Relaxed crystal structures

Cr2P2O7 (C2/m), relaxed in r2SCAN+U:
{"group": "C2/m", "cell": {"a": 7.04, "b": 8.445, "c": 4.581, "beta": 108.43}, "sites": [["Cr", "4h", 0, 0.3109, 0.5], ["P", "4i", 0.199, 0, 0.9105], ["O", "2a", 0, 0, 0], ["O", "4i", 0.3686, 0, 0.2204], ["O", "8j", 0.2025, 0.1494, 0.7307]]}

Cr4O7 (P-1), relaxed in r2SCAN+U:
{"group": "P-1", "cell": {"a": 5.395, "b": 6.977, "c": 6.699, "alpha": 63.97, "beta": 102.82, "gamma": 108.3}, "sites": [["Cr", "2i", 0.214, 0.0844, 0.135], ["Cr", "2i", 0.219, 0.5934, 0.1278], ["Cr", "2i", 0.6852, 0.2323, 0.4093], ["Cr", "2i", 0.679, 0.7329, 0.4039], ["O", "2i", 0.1031, 0.8508, 0.0279], ["O", "2i", 0.5818, 0.7375, 0.111], ["O", "2i", 0.8661, 0.4159, 0.1601], ["O", "2i", 0.3341, 0.3045, 0.2764], ["O", "2i", 0.5267, 0.984, 0.3256], ["O", "2i", 0.036, 0.8768, 0.3954], ["O", "2i", 0.2915, 0.5694, 0.4441]]}

Cr4BO8 (Pnma), relaxed in r2SCAN+U:
{"group": "Pbnm", "cell": {"a": 4.403, "b": 9.906, "c": 11.049}, "sites": [["Cr", "4a", 0, 0, 0], ["Cr", "8d", 0.9852, 0.2619, 0.1126], ["Cr", "4c", -0.0241, 0.5379, 0.25], ["B", "4c", 0.4147, 0.3554, 0.25], ["O", "4c", 0.7435, 0.3564, 0.25], ["O", "4c", 0.2799, 0.2152, 0.25], ["O", "8d", 0.2664, 0.4233, 0.1432], ["O", "8d", 0.2233, 0.1632, 0.0017], ["O", "8d", 0.7645, 0.0982, 0.1198]]}

Cr3O5 (C2/c), relaxed in r2SCANh:
{"group": "C2/c", "cell": {"a": 9.648, "b": 4.989, "c": 6.99, "beta": 112.17}, "sites": [["Cr", "4a", 0, 0, 0], ["Cr", "8f", 0.1244, 0.5077, 0.2147], ["O", "8f", 0.3145, 0.3501, 0.3467], ["O", "8f", 0.0828, 0.3383, 0.9472], ["O", "4e", 0, 0.1952, 0.25]]}

Cr2O2(BO3) (C2/c), relaxed in r2SCAN+U:
{"group": "C2/c", "cell": {"a": 13.788, "b": 4.555, "c": 5.339, "beta": 121.36}, "sites": [["Cr", "8f", 0.1502, 0.2353, 0.5234], ["B", "4e", 0, 0.7388, 0.25], ["O", "4e", 0, 0.0417, 0.25], ["O", "8f", 0.0889, 0.5897, 0.2606], ["O", "8f", 0.2943, 0.5803, 0.2113]]}

Cr5O9 (C2/c), relaxed in r2SCAN+U:
{"group": "C2/c", "cell": {"a": 16.47, "b": 4.956, "c": 6.943, "beta": 107.48}, "sites": [["Cr", "4a", 0, 0, 0], ["Cr", "8f", 0.0735, 0.5058, 0.9027], ["Cr", "8f", 0.2192, 0.0007, 0.0701], ["O", "4e", 0, 0.8, 0.25], ["O", "8f", 0.0468, 0.3412, 0.1301], ["O", "8f", 0.1092, 0.8448, 0.0224], ["O", "8f", 0.1756, 0.3333, 0.9306], ["O", "8f", 0.226, 0.1659, 0.3208]]}
